Relaxed structures from a DFT study of a free-standing (100) film of 8 cation layers cut from rock salt (Fm-3m) MgO; 2×2 cell, with 1 H2O taken up on each face per 35 Å² cell

They can include metastable forms, forms that only their symmetry keeps from distorting, and reference structures, such as a clean host or a free molecule. Many lattices were held, and may come from another functional. Learned potentials proposed many of the starting structures, and made any amorphous part.

A film (4 H, 32 Mg and 34 O atoms), relaxed in r2SCAN+rVV10:
70
Lattice="5.9211 0 0 0 5.9211 0 0 0 33.7" pbc="T T F"
H 3.525 4.097 6.993
O 4.05 4.827 7.337
H 3.41 5.405 7.834
Mg 4.494 4.422 9.445
O 0.018 0.015 9.524
O 2.948 0.029 9.451
O 0.021 2.956 9.509
O 2.961 2.961 9.496
Mg 1.479 1.494 9.552
Mg 4.462 1.494 9.555
Mg 1.476 4.441 9.566
Mg 0.004 0.003 11.61
Mg 2.974 0.002 11.609
O 1.494 1.485 11.625
O 4.445 1.484 11.618
Mg 0.006 2.968 11.616
Mg 2.974 2.971 11.607
O 1.494 4.449 11.621
O 4.447 4.447 11.602
O 0.007 0.004 13.708
O 2.97 0.004 13.709
Mg 1.49 1.485 13.708
Mg 4.447 1.485 13.712
O 0.007 2.966 13.707
O 2.97 2.967 13.709
Mg 1.489 4.446 13.712
Mg 4.448 4.446 13.708
Mg 0.007 0.005 15.803
Mg 2.969 0.004 15.803
O 1.488 1.485 15.803
O 4.449 1.485 15.804
Mg 0.007 2.965 15.802
Mg 2.969 2.965 15.803
O 1.488 4.446 15.804
O 4.449 4.446 15.804
O 0.008 0.005 17.898
O 2.968 0.005 17.897
Mg 1.488 1.485 17.898
Mg 4.448 1.485 17.899
O 0.008 2.965 17.897
O 2.969 2.965 17.897
Mg 1.488 4.445 17.898
Mg 4.448 4.445 17.899
Mg 0.009 0.004 19.992
Mg 2.967 0.004 19.989
O 1.49 1.486 19.992
O 4.448 1.486 19.994
Mg 0.009 2.966 19.989
Mg 2.967 2.965 19.993
O 1.49 4.444 19.992
O 4.448 4.445 19.993
O 0.013 0.005 22.076
O 2.964 0.003 22.083
Mg 1.494 1.49 22.095
Mg 4.446 1.487 22.085
O 0.013 2.968 22.08
O 2.967 2.967 22.099
Mg 1.494 4.442 22.091
Mg 4.445 4.443 22.091
Mg 2.982 0.013 24.146
Mg 5.919 0.014 24.149
Mg 5.916 2.96 24.135
O 1.48 1.48 24.205
O 4.461 1.475 24.191
O 1.467 4.469 24.249
O 4.459 4.456 24.177
Mg 3.013 2.941 24.255
H 1.928 3.926 25.865
O 2.568 3.348 26.363
H 2.043 2.618 26.707
